Relaxed structures from a DFT study of the fcc Cu(111) / Al3W-terminated P6322 Al5W(10-10) junction

They can include metastable forms and reference structures, such as a clean host or a free molecule. Learned potentials proposed many of the starting structures, and made any amorphous part.

The stack (Al23Cu36W5), relaxed in r2SCAN under constraints:
64
Lattice="4.963 0 0 0 8.7961 0 0 0 32" pbc="T T F"
Cu 0 1.601 6.5
Cu 2.481 1.601 6.5
Cu 1.241 3.8 6.5
Cu 3.722 3.8 6.5
Cu 0 6 6.5
Cu 2.481 6 6.5
Cu 1.241 8.199 6.5
Cu 3.722 8.199 6.5
Cu 1.241 0.841 8.575
Cu 3.722 0.841 8.575
Cu 0 3.04 8.575
Cu 2.481 3.04 8.575
Cu 1.241 5.239 8.575
Cu 3.722 5.239 8.575
Cu 0 7.438 8.575
Cu 2.481 7.438 8.575
Cu 0.001 0.063 10.6
Cu 2.496 0.093 10.637
Cu 1.255 2.278 10.621
Cu 2.46 4.464 10.648
Cu 1.211 6.648 10.619
Cu 3.715 2.304 10.651
Cu 4.936 4.493 10.694
Cu 3.709 6.684 10.676
Cu 0.013 1.501 12.587
Cu 1.274 8.062 12.607
Cu 1.161 3.659 12.713
Cu 2.414 5.893 12.659
Cu 3.771 8.186 12.745
Cu 2.538 1.55 12.798
Cu 3.623 3.782 12.823
Cu 4.847 5.963 12.89
Cu 1.144 0.615 14.553
Cu 2.626 7.273 14.648
Cu 4.724 2.73 14.669
Cu 1.252 5.039 14.651
Al 2.168 2.841 15.352
Al 0.223 7.203 15.385
Al 3.648 0.61 15.501
W 3.701 5.017 15.671
Al 1.198 5.007 17.028
Al 2.815 7.195 17.044
W 1.189 0.619 17.06
Al 4.527 2.832 17.054
Al 0.347 7.208 18.347
Al 3.672 0.613 18.404
Al 2.038 2.812 18.358
Al 3.677 5.013 18.393
Al 1.192 0.613 19.799
Al 4.526 2.803 19.823
W 1.195 5.013 19.791
Al 2.822 7.223 19.82
W 3.675 0.614 21.198
Al 2.049 2.817 21.182
Al 3.675 5.012 21.2
Al 0.338 7.208 21.182
Al 1.193 0.614 22.603
Al 4.493 2.813 22.599
Al 1.193 5.012 22.594
Al 2.857 7.211 22.599
Al 3.675 0.614 23.997
Al 2.049 2.81 24.015
W 3.675 5.012 23.999
Al 0.338 7.215 24.015

The stack (Al23Cu36W5), relaxed in r2SCAN under constraints:
64
Lattice="4.963 0 0 0 8.7961 0 0 0 32" pbc="T T F"
Cu 0 1.601 6.5
Cu 2.481 1.601 6.5
Cu 1.241 3.8 6.5
Cu 3.722 3.8 6.5
Cu 0 6 6.5
Cu 2.481 6 6.5
Cu 1.241 8.199 6.5
Cu 3.722 8.199 6.5
Cu 1.241 0.841 8.575
Cu 3.722 0.841 8.575
Cu 0 3.04 8.575
Cu 2.481 3.04 8.575
Cu 1.241 5.239 8.575
Cu 3.722 5.239 8.575
Cu 0 7.438 8.575
Cu 2.481 7.438 8.575
Cu 1.265 2.258 10.613
Cu 2.492 4.484 10.624
Cu 4.945 4.477 10.611
Cu 3.695 6.688 10.623
Cu 0.021 0.081 10.667
Cu 2.489 0.075 10.655
Cu 3.733 2.284 10.676
Cu 1.244 6.686 10.652
Cu 1.218 3.723 12.565
Cu 4.906 5.959 12.607
Cu 0.058 1.582 12.732
Cu 3.766 8.144 12.689
Cu 2.55 1.462 12.763
Cu 3.653 3.705 12.849
Cu 2.414 5.863 12.788
Cu 1.329 8.077 12.825
Cu 0.192 4.626 14.556
Cu 0.078 0.188 14.662
Cu 1.572 2.512 14.661
Cu 3.668 6.749 14.668
Al 4.126 2.395 15.347
Al 1.112 6.83 15.378
Al 2.644 4.625 15.507
W 2.59 0.22 15.673
Al 0.127 0.229 17.031
Al 1.759 2.406 17.048
W 0.131 4.619 17.06
Al 3.472 6.841 17.054
Al 0.977 6.823 18.35
Al 2.609 0.226 18.393
Al 4.246 2.424 18.356
Al 2.61 4.623 18.406
W 0.127 0.224 19.792
Al 1.756 2.435 19.821
Al 0.128 4.622 19.8
Al 3.46 6.81 19.823
Al 2.605 0.223 21.201
Al 4.231 2.418 21.183
W 2.605 4.621 21.199
Al 0.98 6.824 21.183
Al 0.124 0.223 22.595
Al 1.788 2.422 22.599
Al 0.124 4.621 22.604
Al 3.423 6.82 22.599
W 2.605 0.223 24
Al 4.231 2.426 24.016
Al 2.605 4.621 23.998
Al 0.98 6.817 24.016

The stack (Al23Cu36W5), relaxed in r2SCAN under constraints:
64
Lattice="4.963 0 0 0 8.7961 0 0 0 32" pbc="T T F"
Cu 0 1.601 6.5
Cu 2.481 1.601 6.5
Cu 1.241 3.8 6.5
Cu 3.722 3.8 6.5
Cu 0 6 6.5
Cu 2.481 6 6.5
Cu 1.241 8.199 6.5
Cu 3.722 8.199 6.5
Cu 1.241 0.841 8.575
Cu 3.722 0.841 8.575
Cu 0 3.04 8.575
Cu 2.481 3.04 8.575
Cu 1.241 5.239 8.575
Cu 3.722 5.239 8.575
Cu 0 7.438 8.575
Cu 2.481 7.438 8.575
Cu 2.462 0.078 10.62
Cu 4.96 0.076 10.608
Cu 1.212 2.282 10.611
Cu 3.749 6.659 10.628
Cu 3.715 2.297 10.655
Cu 2.499 4.474 10.663
Cu 4.958 4.478 10.674
Cu 1.246 6.665 10.671
Cu 2.428 1.572 12.633
Cu 3.699 8.134 12.602
Cu 4.898 1.462 12.711
Cu 1.266 3.72 12.656
Cu 2.554 5.96 12.71
Cu 0.09 5.86 12.847
Cu 1.173 8.094 12.761
Cu 3.802 3.682 12.907
Cu 2.498 0.197 14.565
Cu 1.009 2.344 14.661
Cu 2.372 4.577 14.654
Cu 3.866 6.876 14.68
Al 1.454 6.769 15.34
Al 3.407 2.413 15.374
Al 4.944 0.206 15.501
W 4.885 4.598 15.677
Al 2.42 4.603 17.03
W 2.428 0.199 17.064
Al 0.8 2.419 17.052
Al 4.052 6.781 17.062
Al 4.909 0.203 18.409
Al 3.272 2.404 18.352
Al 4.905 4.601 18.398
Al 1.58 6.8 18.359
Al 2.427 0.204 19.804
Al 0.797 2.391 19.826
W 2.425 4.601 19.795
Al 4.056 6.812 19.83
W 4.908 0.204 21.203
Al 3.283 2.407 21.187
Al 4.908 4.602 21.206
Al 1.571 6.797 21.187
Al 2.427 0.204 22.609
Al 0.763 2.403 22.604
Al 2.427 4.602 22.6
Al 4.091 6.801 22.604
Al 4.908 0.204 24.003
Al 3.283 2.399 24.021
W 4.908 4.602 24.005
Al 1.571 6.805 24.021

The stack (Al23Cu35W5), relaxed in r2SCAN under constraints:
63
Lattice="4.963 0 0 0 8.7961 0 0 0 32" pbc="T T F"
Cu 0 1.601 6.5
Cu 2.481 1.601 6.5
Cu 1.241 3.8 6.5
Cu 3.722 3.8 6.5
Cu 0 6 6.5
Cu 2.481 6 6.5
Cu 1.241 8.199 6.5
Cu 3.722 8.199 6.5
Cu 1.241 0.841 8.575
Cu 3.722 0.841 8.575
Cu 0 3.04 8.575
Cu 2.481 3.04 8.575
Cu 1.241 5.239 8.575
Cu 3.722 5.239 8.575
Cu 0 7.438 8.575
Cu 2.481 7.438 8.575
Cu 0.021 0.073 10.595
Cu 1.251 2.257 10.632
Cu 2.472 4.463 10.625
Cu 1.214 6.681 10.643
Cu 3.729 6.682 10.61
Cu 2.484 0.099 10.663
Cu 3.709 2.304 10.693
Cu 4.931 4.5 10.684
Cu 0.012 1.462 12.627
Cu 1.194 3.658 12.615
Cu 2.486 5.932 12.571
Cu 3.798 8.173 12.621
Cu 1.289 8.121 12.761
Cu 3.642 3.768 12.915
Cu 4.906 5.964 12.892
Cu 2.504 1.505 12.968
Cu 1.492 5.027 14.529
Cu 0.104 2.727 14.597
Cu 2.841 7.285 14.553
Al 3.923 0.633 15.245
Al 2.462 2.855 15.238
Al 0.473 7.245 15.216
W 3.959 5.044 15.531
W 1.444 0.654 16.699
Al 4.799 2.861 16.903
Al 1.458 5.049 16.872
Al 3.07 7.242 16.876
Al 2.298 2.832 18.146
Al 0.604 7.261 18.128
Al 3.929 0.648 18.174
Al 3.934 5.052 18.217
Al 1.444 0.65 19.553
Al 4.779 2.834 19.639
W 1.449 5.05 19.594
Al 3.074 7.266 19.632
W 3.924 0.652 20.988
Al 2.298 2.854 20.972
Al 3.924 5.05 20.99
Al 0.587 7.245 20.972
Al 1.442 0.652 22.393
Al 4.741 2.851 22.388
Al 1.442 5.05 22.384
Al 3.106 7.249 22.388
Al 3.924 0.652 23.787
Al 2.298 2.847 23.805
W 3.924 5.05 23.789
Al 0.587 7.252 23.805

The stack (Al23Cu40W5), relaxed in r2SCAN under constraints:
68
Lattice="4.963 0 0 0 8.7961 0 0 0 32" pbc="T T F"
Cu 0 1.601 6.5
Cu 2.481 1.601 6.5
Cu 1.241 3.8 6.5
Cu 3.722 3.8 6.5
Cu 0 6 6.5
Cu 2.481 6 6.5
Cu 1.241 8.199 6.5
Cu 3.722 8.199 6.5
Cu 1.241 0.841 8.575
Cu 3.722 0.841 8.575
Cu 0 3.04 8.575
Cu 2.481 3.04 8.575
Cu 1.241 5.239 8.575
Cu 3.722 5.239 8.575
Cu 0 7.438 8.575
Cu 2.481 7.438 8.575
Cu 0.005 0.065 10.646
Cu 1.241 2.27 10.63
Cu 2.473 4.49 10.641
Cu 4.956 4.475 10.618
Cu 1.237 6.69 10.642
Cu 3.71 6.674 10.635
Cu 2.481 0.077 10.659
Cu 3.72 2.271 10.652
Cu 0.01 1.491 12.694
Cu 2.462 1.521 12.743
Cu 1.22 3.714 12.672
Cu 3.702 3.735 12.683
Cu 4.95 5.923 12.662
Cu 2.45 5.957 12.746
Cu 3.728 8.095 12.723
Cu 1.275 8.148 12.788
Cu 3.715 0.736 14.721
Cu 4.925 2.89 14.706
Cu 1.192 5.096 14.744
Cu 3.686 5.201 14.746
Cu 0.068 7.329 14.738
Cu 2.451 3.017 14.768
Cu 2.55 7.39 15.051
Cu 1.242 0.777 15.211
Al 2.993 1.894 16.798
Al 1.137 6.29 16.815
W 4.567 4.099 16.915
Al 4.495 8.469 16.851
Al 0.497 1.898 18.042
Al 2.076 4.086 18.081
Al 3.63 6.265 18.072
W 2.051 8.483 18.144
Al 2.906 1.896 19.536
Al 1.208 6.263 19.534
Al 4.547 4.075 19.58
Al 4.54 8.483 19.567
Al 0.441 1.868 20.94
Al 3.679 6.296 20.941
Al 2.06 8.479 20.937
W 2.062 4.082 20.976
Al 2.917 1.886 22.332
Al 1.206 6.277 22.332
W 4.543 8.48 22.348
Al 4.543 4.082 22.35
Al 0.398 1.883 23.749
Al 2.062 4.082 23.744
Al 3.725 6.281 23.749
Al 2.062 8.48 23.753
W 4.543 4.082 25.15
Al 4.543 8.48 25.148
Al 2.917 1.879 25.166
Al 1.206 6.284 25.166

The stack (Al23Cu40W5), relaxed in r2SCAN under constraints:
68
Lattice="4.963 0 0 0 8.7961 0 0 0 32" pbc="T T F"
Cu 0 1.601 6.5
Cu 2.481 1.601 6.5
Cu 1.241 3.8 6.5
Cu 3.722 3.8 6.5
Cu 0 6 6.5
Cu 2.481 6 6.5
Cu 1.241 8.199 6.5
Cu 3.722 8.199 6.5
Cu 1.241 0.841 8.575
Cu 3.722 0.841 8.575
Cu 0 3.04 8.575
Cu 2.481 3.04 8.575
Cu 1.241 5.239 8.575
Cu 3.722 5.239 8.575
Cu 0 7.438 8.575
Cu 2.481 7.438 8.575
Cu 0.004 0.089 10.629
Cu 2.486 0.086 10.632
Cu 1.236 2.288 10.642
Cu 3.728 2.285 10.648
Cu 0 4.474 10.647
Cu 2.473 4.465 10.648
Cu 1.238 6.674 10.632
Cu 3.729 6.67 10.634
Cu 0.014 1.531 12.742
Cu 2.468 1.559 12.698
Cu 3.711 3.75 12.727
Cu 0.025 5.894 12.749
Cu 2.487 5.924 12.668
Cu 1.256 8.134 12.676
Cu 3.737 8.115 12.683
Cu 1.201 3.701 12.787
Cu 2.513 0.161 14.714
Cu 3.726 2.316 14.729
Cu 2.407 4.519 14.745
Cu 0.025 0.038 14.771
Cu 3.752 6.65 14.751
Cu 1.282 6.754 14.754
Cu 4.889 4.46 15.061
Cu 1.236 2.276 15.214
Al 4.453 1.158 16.803
Al 1.345 5.558 16.82
Al 2.947 3.378 16.857
W 2.88 7.75 16.92
Al 1.985 1.154 18.048
Al 3.816 5.583 18.077
Al 0.407 7.762 18.086
W 0.429 3.364 18.15
Al 4.538 1.156 19.54
Al 1.274 5.585 19.54
Al 2.904 3.365 19.572
Al 2.899 7.771 19.586
Al 2.042 1.184 20.945
Al 0.422 3.369 20.942
Al 3.766 5.552 20.947
W 0.421 7.766 20.98
Al 4.528 1.166 22.337
Al 1.277 5.571 22.337
W 2.902 3.368 22.353
Al 2.902 7.767 22.355
Al 0.421 7.767 23.749
Al 2.085 1.169 23.754
Al 0.421 3.368 23.759
Al 3.72 5.567 23.754
Al 4.528 1.173 25.171
Al 2.902 3.368 25.153
Al 1.277 5.564 25.171
W 2.902 7.767 25.155

One of the parted halves (Cu40), relaxed in r2SCAN with the first 16 atoms held:
40
Lattice="4.963 0 0 0 8.7961 0 0 0 32" pbc="T T F"
Cu 0 1.601 6.5
Cu 2.481 1.601 6.5
Cu 1.241 3.8 6.5
Cu 3.722 3.8 6.5
Cu 0 6 6.5
Cu 2.481 6 6.5
Cu 1.241 8.199 6.5
Cu 3.722 8.199 6.5
Cu 1.241 0.841 8.575
Cu 3.722 0.841 8.575
Cu 0 3.04 8.575
Cu 2.481 3.04 8.575
Cu 1.241 5.239 8.575
Cu 3.722 5.239 8.575
Cu 0 7.438 8.575
Cu 2.481 7.438 8.575
Cu 2.479 0.083 10.64
Cu 4.961 0.082 10.64
Cu 1.238 2.281 10.64
Cu 3.72 2.282 10.64
Cu 2.479 4.481 10.64
Cu 4.961 4.48 10.64
Cu 1.238 6.68 10.641
Cu 3.72 6.679 10.641
Cu 2.477 1.524 12.708
Cu 4.959 1.523 12.707
Cu 1.237 3.723 12.708
Cu 3.718 3.723 12.707
Cu 2.476 5.921 12.708
Cu 4.958 5.921 12.708
Cu 1.236 8.121 12.707
Cu 3.717 8.12 12.707
Cu 1.236 0.756 14.76
Cu 3.717 0.756 14.758
Cu 2.476 2.955 14.76
Cu 4.957 2.955 14.759
Cu 1.233 5.154 14.76
Cu 3.715 5.153 14.759
Cu 2.475 7.353 14.758
Cu 4.957 7.353 14.758

One of the parted halves (Al23W5), relaxed in r2SCAN with the first 12 atoms held:
28
Lattice="4.963 0 0 0 8.7961 0 0 0 32" pbc="T T F"
W 3.675 0.614 21.198
Al 2.049 2.817 21.182
Al 3.675 5.012 21.2
Al 0.338 7.208 21.182
Al 1.193 0.614 22.603
Al 4.493 2.813 22.599
Al 1.193 5.012 22.594
Al 2.857 7.211 22.599
Al 3.675 0.614 23.997
Al 2.049 2.81 24.015
W 3.675 5.012 23.999
Al 0.338 7.215 24.015
Al 2.15 2.831 15.595
Al 0.234 7.193 15.596
Al 3.672 0.614 15.812
W 3.673 5.012 15.847
Al 4.6 2.833 16.925
Al 1.192 5.012 16.926
Al 2.745 7.193 16.924
W 1.19 0.615 16.974
Al 2.059 2.836 18.355
Al 3.674 5.012 18.423
Al 0.326 7.19 18.357
Al 3.673 0.614 18.457
Al 1.193 0.615 19.775
Al 4.541 2.81 19.797
W 1.194 5.013 19.838
Al 2.81 7.216 19.797
